Relaxed structures from a DFT study of these cases:
- the etch step (*O)SiF3 + F2(g) → *OF + SiF4(g) (F2 breaking the last Si-O back bond; once the site has reacted with 2 HF) on α-cristobalite SiO2(101) with 4.9 F per nm²
- the etch step F2(g) → 2 F (near the surface, with no covalent bond to it), with none of the surface's bonds parted, where F isn't free, but shares its unpaired electron with O, 2.0 Å away (the first reaction of F2 near the Si-O back bond of (*O)SiF3; once the site has reacted with 2 HF) on α-cristobalite SiO2(101) with 4.9 F per nm²

They can include metastable forms and reference structures, such as a clean host or a free molecule. Learned potentials proposed many of the starting structures, and made any amorphous part.

A slab (F12H10O56Si32), relaxed in r2SCAN+rVV10 with the first 40 atoms held:
110
Lattice="12.8567 0 0 -2.0524 12.6918 0 0 0 25" pbc="T T F"
H 7.08 2.814 6
H 3.353 5.987 6
H -0.375 9.16 6
H 8.755 12.333 6
H 1.73 0.184 6.474
H 10.859 3.357 6.474
H 7.132 6.53 6.474
H 3.405 9.703 6.474
O 5.86 1.102 7.332
O 2.133 4.275 7.332
O 11.262 7.448 7.332
O 7.535 10.621 7.332
Si 6.589 2.542 7.355
Si 2.862 5.715 7.355
Si -0.866 8.888 7.355
Si 8.264 12.061 7.355
Si 2.254 0.295 7.843
O 9.267 0.518 7.774
Si 11.383 3.467 7.843
O 5.539 3.691 7.774
Si 7.656 6.64 7.843
O 1.812 6.864 7.774
Si 3.929 9.813 7.843
O 10.941 10.037 7.774
O 0 2.816 7.898
O 9.129 5.989 7.898
O 5.402 9.162 7.898
O 1.675 12.335 7.898
Si 5.232 0.017 8.345
O 2.383 1.84 8.29
Si 1.505 3.19 8.345
O 11.512 5.013 8.29
Si 10.634 6.363 8.345
O 7.785 8.186 8.29
Si 6.907 9.536 8.345
O 4.058 11.358 8.29
O 7.806 2.577 8.414
O 4.078 5.75 8.414
O 0.351 8.923 8.414
O 9.481 12.096 8.414
Si 9.099 1.716 8.846
Si 5.377 4.89 8.848
Si 1.65 8.065 8.844
Si 10.78 11.238 8.845
O 10.406 2.669 8.868
O 6.682 5.844 8.865
O 2.955 9.018 8.865
O -0.776 12.195 8.865
O 5.254 0.653 9.827
O 1.55 3.843 9.822
O 10.664 7.003 9.83
O 6.933 10.181 9.825
O 8.887 1.121 10.339
O 5.187 4.297 10.337
O 1.457 7.473 10.332
O 10.59 10.641 10.331
Si 4.709 0.371 11.323
O 0.354 2.109 11.337
Si 1.045 3.566 11.327
O 9.406 5.298 11.339
Si 10.142 6.736 11.332
O 5.822 8.286 11.25
Si 6.386 9.806 11.292
O 1.941 11.608 11.308
O 11.081 0.63 11.739
O 3.592 1.472 11.733
O 5.195 10.842 11.658
Si 9.609 1.282 11.77
O 7.312 3.757 11.836
Si 5.821 4.377 11.824
O -0.028 4.692 11.753
O 3.58 6.968 11.834
Si 2.102 7.618 11.808
O 9.095 7.883 11.766
Si -1.639 10.783 11.815
O -0.175 10.104 11.877
H 6.773 0.228 12.157
O 9.731 2.834 12.193
O 2.24 9.168 12.241
O -1.462 12.335 12.231
Si 12.561 0.979 12.272
Si 8.805 4.149 12.289
O 5.929 5.907 12.328
Si 5.097 7.276 12.274
Si 1.332 10.498 12.296
O 5.889 0.52 12.411
O 2.277 3.637 12.364
O 11.381 6.777 12.365
O 7.593 9.94 12.364
H 4.829 10.762 12.546
Si 3.516 2.692 12.787
O 4.874 3.549 12.822
Si -0.183 5.916 12.795
O 1.137 6.834 12.831
Si 8.907 9.109 12.802
O 10.215 10.042 12.832
O 8.725 0.482 12.871
F 12.484 1.518 13.748
F 5.105 7.957 13.696
F 8.814 4.667 13.772
F 1.352 11.056 13.765
F 3.254 2.137 14.229
F -0.411 5.351 14.239
F 8.68 8.551 14.249
Si 6.803 12.495 14.32
F 5.729 11.354 14.423
F 8.236 11.896 14.514
F 8.585 0.849 15.443
F 6.995 10.966 16.962
F 8.113 11.614 17.492

A slab (F12H10O56Si32), relaxed in r2SCAN+rVV10 with the first 40 atoms held:
110
Lattice="12.8567 0 0 -2.0524 12.6918 0 0 0 25" pbc="T T F"
H 7.08 2.814 6
H 3.353 5.987 6
H -0.375 9.16 6
H 8.755 12.333 6
H 1.73 0.184 6.474
H 10.859 3.357 6.474
H 7.132 6.53 6.474
H 3.405 9.703 6.474
O 5.86 1.102 7.332
O 2.133 4.275 7.332
O 11.262 7.448 7.332
O 7.535 10.621 7.332
Si 6.589 2.542 7.355
Si 2.862 5.715 7.355
Si -0.866 8.888 7.355
Si 8.264 12.061 7.355
Si 2.254 0.295 7.843
O 9.267 0.518 7.774
Si 11.383 3.467 7.843
O 5.539 3.691 7.774
Si 7.656 6.64 7.843
O 1.812 6.864 7.774
Si 3.929 9.813 7.843
O 10.941 10.037 7.774
O 0 2.816 7.898
O 9.129 5.989 7.898
O 5.402 9.162 7.898
O 1.675 12.335 7.898
Si 5.232 0.017 8.345
O 2.383 1.84 8.29
Si 1.505 3.19 8.345
O 11.512 5.013 8.29
Si 10.634 6.363 8.345
O 7.785 8.186 8.29
Si 6.907 9.536 8.345
O 4.058 11.358 8.29
O 7.806 2.577 8.414
O 4.078 5.75 8.414
O 0.351 8.923 8.414
O 9.481 12.096 8.414
Si 9.099 1.716 8.846
Si 5.377 4.89 8.848
Si 1.65 8.065 8.844
Si 10.78 11.238 8.845
O 10.406 2.67 8.868
O 6.682 5.845 8.865
O 2.955 9.018 8.865
O -0.776 12.195 8.865
O 5.252 0.654 9.827
O 1.549 3.845 9.821
O 10.668 7.003 9.829
O 6.934 10.179 9.826
O 8.887 1.122 10.339
O 5.187 4.296 10.336
O 1.458 7.472 10.332
O 10.59 10.643 10.332
Si 4.705 0.385 11.325
O 0.34 2.123 11.338
Si 1.037 3.578 11.325
O 9.384 5.321 11.344
Si 10.136 6.749 11.33
O 5.808 8.305 11.266
Si 6.382 9.821 11.296
O 1.934 11.623 11.324
O 3.59 1.492 11.725
O -0.033 4.71 11.743
O 9.098 7.911 11.745
O 5.201 10.871 11.651
O 11.074 0.636 11.752
Si 9.607 1.297 11.77
O 7.306 3.759 11.844
Si 5.817 4.385 11.825
O 3.575 6.972 11.847
Si 2.099 7.625 11.81
Si -1.64 10.794 11.816
O -0.179 10.112 11.882
H 6.772 0.263 12.153
O 9.736 2.854 12.172
O 2.239 9.177 12.234
O -1.461 12.348 12.224
Si 12.558 0.989 12.275
Si 8.8 4.16 12.288
O 5.933 5.918 12.317
Si 5.093 7.283 12.283
Si 1.328 10.504 12.302
O 5.885 0.541 12.411
O 2.266 3.647 12.366
O 11.37 6.786 12.369
O 7.588 9.954 12.371
H 4.834 10.804 12.54
Si 3.509 2.705 12.786
O 4.864 3.568 12.826
Si -0.191 5.927 12.793
O 1.127 6.849 12.834
Si 8.906 9.123 12.795
O 10.21 10.062 12.838
O 8.712 0.52 12.878
F 5.106 7.947 13.713
F 12.489 1.525 13.752
F 8.815 4.662 13.777
F 1.347 11.049 13.777
F 3.249 2.142 14.224
F -0.416 5.353 14.233
F 8.686 8.536 14.233
Si 6.779 12.534 14.328
F 5.719 11.381 14.418
F 8.218 11.955 14.539
F 8.532 0.883 15.449
F 7.45 9.77 16.274
F 6.974 10.864 17.006
